Relaxed structures: P-3m1 Pr2O2S(0001) on P-3m1 Pr2O3(0001)

1 cell of Pr2O2S(0001) on 1 of Pr2O3(0001), with [1-210] along [11-20]; the film is strained by −2.9% and −2.9% in the plane and +2.7% along its normal. The learned potential PET-MAD placed the film on the substrate, for up to three pairs of terminations. DFT then relaxed up to 6 Å on each side of the interface, with the rest of the substrate held and the rest of the film rigid, and the same atoms of each slab alone.

The interface (15 O, 12 Pr and 3 S atoms), relaxed in r2SCAN+rVV10:
30
Lattice="3.8818 0 0 -1.9409 3.3617 0 0 0 51.2" pbc="T T F"
O -0.001 2.239 6.599
Pr 1.939 1.116 7.256
O 0.003 0.006 8.809
Pr -0.002 2.24 10.323
O 1.943 1.121 11.006
O 0 2.241 12.798
Pr 1.941 1.121 13.447
O 0 0 14.934
Pr 0 2.241 16.421
O 1.941 1.121 17.07
O 0 2.241 18.835
Pr 1.941 1.12 19.487
O 1.939 3.36 20.985
Pr -0.002 2.24 22.483
O 1.939 1.119 23.137
O -0.002 2.24 24.911
Pr 1.939 1.119 25.575
S 1.938 3.36 27.54
Pr -0.003 2.24 29.506
O 1.938 1.118 30.168
O -0.004 2.239 31.96
Pr 1.937 1.119 32.62
S 1.937 3.36 34.589
Pr -0.003 2.239 36.558
O 1.938 1.118 37.219
O -0.004 2.239 39.011
Pr 1.936 1.114 39.699
S 1.933 3.357 41.702
Pr -0.006 2.235 43.715
O 1.937 1.114 44.355

The strained slab of P-3m1 Pr2O2S(0001) alone (6 O, 6 Pr and 3 S atoms), relaxed in r2SCAN+rVV10:
15
Lattice="3.8818 0 0 -1.9409 3.3617 0 0 0 33.6" pbc="T T F"
O -0.015 2.231 7.124
Pr 1.926 1.11 7.776
S 1.927 3.351 9.748
Pr -0.014 2.231 11.715
O 1.927 1.11 12.378
O -0.014 2.231 14.17
Pr 1.927 1.11 14.831
S 1.926 3.352 16.8
Pr -0.014 2.231 18.769
O 1.927 1.11 19.429
O -0.014 2.231 21.221
Pr 1.926 1.106 21.909
S 1.923 3.349 23.913
Pr -0.017 2.227 25.925
O 1.926 1.106 26.566
